Relaxed point defects in AlF (F-43m)

Each is one defect in a periodic cell, named by the atoms that it adds and removes. Nearby atoms may have rearranged, and its site needn't be the most stable one. Unless it was free, the lattice is the bulk crystal's, which may come from another functional.

One Al vacancy (Al31F32), relaxed in r2SCAN:
63
Lattice="0 10.9795 0 -10.9795 0 0 0 0 10.9795" pbc="T T T"
Al -5.49 0 0
Al -5.49 5.49 0
Al 0 5.49 0
Al -8.65 2.33 0.167
Al -2.33 8.65 0.167
F -9.95 1.03 1.03
F -2.776 1.003 1.003
F -1.003 2.776 1.003
F -9.977 8.203 1.003
F -1.03 9.95 1.03
F -8.203 9.977 1.003
Al -6.732 2.1 2.1
Al -8.879 4.247 2.1
Al -2.1 6.732 2.1
Al -4.247 8.879 2.1
F -7.017 3.962 2.213
F -3.962 7.017 2.213
Al -8.65 0.167 2.33
Al -10.812 2.33 2.33
Al -0.167 8.65 2.33
Al -2.33 10.812 2.33
F -1.003 1.003 2.776
F -9.977 9.977 2.776
F -7.017 2.213 3.962
F -8.767 3.962 3.962
F -2.213 7.017 3.962
F -3.962 8.767 3.962
Al -8.879 2.1 4.247
Al -2.1 8.879 4.247
F -4.514 4.514 4.514
F -6.466 6.466 4.514
Al -5.49 0 5.49
Al 0 0 5.49
Al -5.49 5.49 5.49
Al 0 5.49 5.49
F -6.466 4.514 6.466
F -4.514 6.466 6.466
Al -2.1 2.1 6.732
Al -8.879 8.879 6.732
F -3.962 2.213 7.017
F -2.213 3.962 7.017
F -8.767 7.017 7.017
F -7.017 8.767 7.017
F -9.977 1.003 8.203
F -1.003 9.977 8.203
Al -2.33 0.167 8.65
Al -0.167 2.33 8.65
Al -10.812 8.65 8.65
Al -8.65 10.812 8.65
F -3.962 3.962 8.767
F -7.017 7.017 8.767
Al -4.247 2.1 8.879
Al -2.1 4.247 8.879
Al -8.879 6.732 8.879
Al -6.732 8.879 8.879
F -1.03 1.03 9.95
F -9.95 9.95 9.95
F -8.203 1.003 9.977
F -9.977 2.776 9.977
F -1.003 8.203 9.977
F -2.776 9.977 9.977
Al -2.33 2.33 10.812
Al -8.65 8.65 10.812
